Relaxed crystal structures

Cu7Ag (Pmmm), relaxed in BEEF-vdW:
{"group": "Pmmm", "cell": {"a": 2.697, "b": 3.621, "c": 10.818}, "sites": [["Cu", "1a", 0, 0, 0], ["Cu", "2q", 0, 0, 0.2385], ["Cu", "2t", 0.5, 0.5, 0.1189], ["Cu", "2t", 0.5, 0.5, 0.3557], ["Ag", "1c", 0, 0, 0.5]]}
